Relaxed surfaces of V12Ga5Cu3N4 (R3)

Miller indices refer to the conventional cell with roughly a = 9.3 Å, c = 11.3 Å. A slab's termination, or an adsorbate's site, needn't be the most stable one. Unless it was free, the lattice is the bulk crystal's, which may come from another functional.

A (02-21) slab (9 Cu, 15 Ga, 12 N and 36 V atoms), relaxed in r2SCAN with the first 24 atoms held:
72
Lattice="9.1916 0 0 -4.5808 7.9687 0 0 0 25.2142" pbc="T T F"
V 7.294 0.228 11.038
V 0.761 6.197 11.038
V 3.46 5.53 11.05
Cu 1.656 3.617 11.529
Ga -3.918 7.585 11.539
Cu 4.609 0.756 11.558
Ga 2.351 1.387 11.929
V -0.379 1.97 12.283
V 4.213 3.334 12.29
V -1.507 6.641 12.286
N 2.293 6.644 12.267
Cu 6.896 3.967 12.608
Ga 6.225 1.716 13.025
Ga -0.016 4.513 12.955
Ga 5.286 5.646 13.079
V 2.697 5.091 13.521
V 0.766 7.069 13.522
V 3.467 7.749 13.512
V 1.54 0.019 14.151
N -0.007 1.319 14.177
V 3.82 1.335 14.155
V 1.541 2.642 14.159
N 3.444 3.326 14.164
N -1.132 7.324 14.167
V 3.409 0.401 7.438
V 1.002 0.832 7.411
V 2.568 2.764 7.45
Ga 5.183 2.34 7.537
Cu 0.05 3.301 7.786
Cu -2.842 6.339 7.78
Ga -2.251 4.017 8.014
V 7.713 1.46 8.592
V 4.298 4.56 8.623
V -0.5 5.964 8.612
N 2.306 1.335 8.721
Cu 2.271 6.635 8.819
Ga 4.525 7.167 9.095
Ga 5.301 0.376 9.23
Ga 1.637 4.42 9.219
V 0.722 1.733 9.815
V 3.478 2.48 9.812
V -1.853 7.737 9.837
N 8.03 2.016 10.438
V 6.144 2.682 10.368
V -0.787 3.99 10.364
V 6.14 5.296 10.376
N -1.144 5.964 10.442
N 4.619 3.989 10.453
V -1.133 2.876 14.812
V 5.353 3.534 14.81
V -1.891 5.549 14.8
Cu 6.187 0.972 15.275
Ga 0.698 4.856 15.298
Cu 4.652 6.119 15.297
Ga 2.364 6.708 15.593
N 6.892 3.988 15.99
V -0.333 0.75 16.092
V 3.122 3.901 16.074
V -0.447 7.307 16.08
Cu 2.301 1.328 16.355
Ga 4.608 1.889 16.943
Ga -2.945 7.025 16.954
Ga 0.676 2.99 17.083
V 7.222 2.406 17.168
V 5.386 4.506 17.164
V -1.073 5.045 17.174
N 3.541 4.885 17.749
V 1.684 5.337 17.748
V 1.466 7.837 17.747
N 7.821 0.649 17.805
N 0.127 6.475 17.814
V 3.782 6.797 17.786

A (10-10) slab (12 Cu, 20 Ga, 16 N and 48 V atoms), relaxed in r2SCAN with the first 38 atoms held:
96
Lattice="9.2065 0 0 0 11.2482 0 0 0 24.8915" pbc="T T F"
N 2.307 1.418 10.624
V 7.691 1.397 10.6
Ga 0 3.636 10.606
N 0 7.045 10.606
V 3.815 7.033 10.616
Ga 0 10.435 10.606
Cu 5.247 0.262 10.998
V 1.545 8.273 11.047
Cu 6.923 4.011 11.182
V 2.687 10.782 11.248
N 3.465 8.917 11.256
Ga 6.276 6.275 11.484
V 4.213 4.524 11.705
V 8.052 8.273 11.723
V 0.752 1.397 11.922
V 5.366 8.896 11.954
V 3.461 2.046 12.151
V 8.814 5.796 12.151
Cu 1.641 4.011 12.296
N 8.037 1.418 12.595
V 7.307 10.782 12.612
Ga 2.226 6.275 12.705
V 6.138 2.046 12.831
Ga 0.705 10.024 12.945
N 4.603 3.296 13.264
V 8.419 3.283 13.274
Ga 4.603 6.686 13.264
V 3.088 8.896 13.258
N 6.911 8.917 13.282
Ga 4.603 11.135 13.264
V 6.148 4.524 13.705
Cu 0.643 7.761 13.656
Cu 2.319 0.262 13.84
N 8.069 5.168 13.914
V 7.29 7.033 13.905
Ga 1.673 2.526 14.142
V 8.816 0.774 14.363
V 3.449 4.524 14.381
Ga 2.335 2.589 7.454
Ga 0.712 6.28 7.549
V 7.226 6.88 7.544
N 7.794 8.861 7.486
Ga 4.757 2.964 7.747
V 6.058 9.516 7.674
Ga 4.601 7.353 7.859
N 7.035 5.051 8.046
V 3.079 5.167 8.107
V 8.255 10.718 8.141
N 4.708 10.811 8.131
V 6.135 0.776 8.432
Cu 0.728 4.028 8.38
N 8.049 1.384 8.484
Cu 2.308 7.785 8.528
V 7.354 3.256 8.624
Ga 1.613 10.121 8.651
V 8.858 8.234 9.002
V 3.455 0.781 9.087
V 0.748 1.399 9.248
V 5.382 5.141 9.151
V 4.08 9.521 9.448
V 8.101 5.799 9.541
Cu 6.186 7.749 9.678
V 2.734 3.29 10.003
N 3.473 5.158 9.968
Ga 6.807 10.006 10.122
Ga 5.305 2.544 10.229
V 1.541 5.816 10.176
V 0.756 5.161 14.589
V 5.357 8.903 14.587
V 4.204 2.023 14.829
V 8.039 9.561 14.836
Cu 6.231 0.249 14.977
V 2.744 7.051 15.215
N 3.422 8.946 15.224
Ga 6.927 2.546 15.43
V 1.543 9.538 15.483
Ga 5.374 6.29 15.714
V 7.776 5.083 15.832
N 2.303 5.182 15.819
N 0.084 10.779 15.883
V 3.814 10.803 15.9
Ga 9.111 7.383 15.989
V 1.577 0.786 16.267
Ga 0.087 2.935 16.358
Cu 5.216 3.983 16.357
V 2.709 3.31 16.5
Cu 6.839 7.926 16.572
N 3.344 1.375 16.696
V 8.042 0.56 16.842
V 4.103 8.322 16.917
V 5.152 1.521 17.037
Ga 6.072 10.179 17.136
V 0.957 5.317 17.153
V 3.436 5.68 17.27
V 8.731 9.64 17.337
Cu 1.741 7.793 17.528
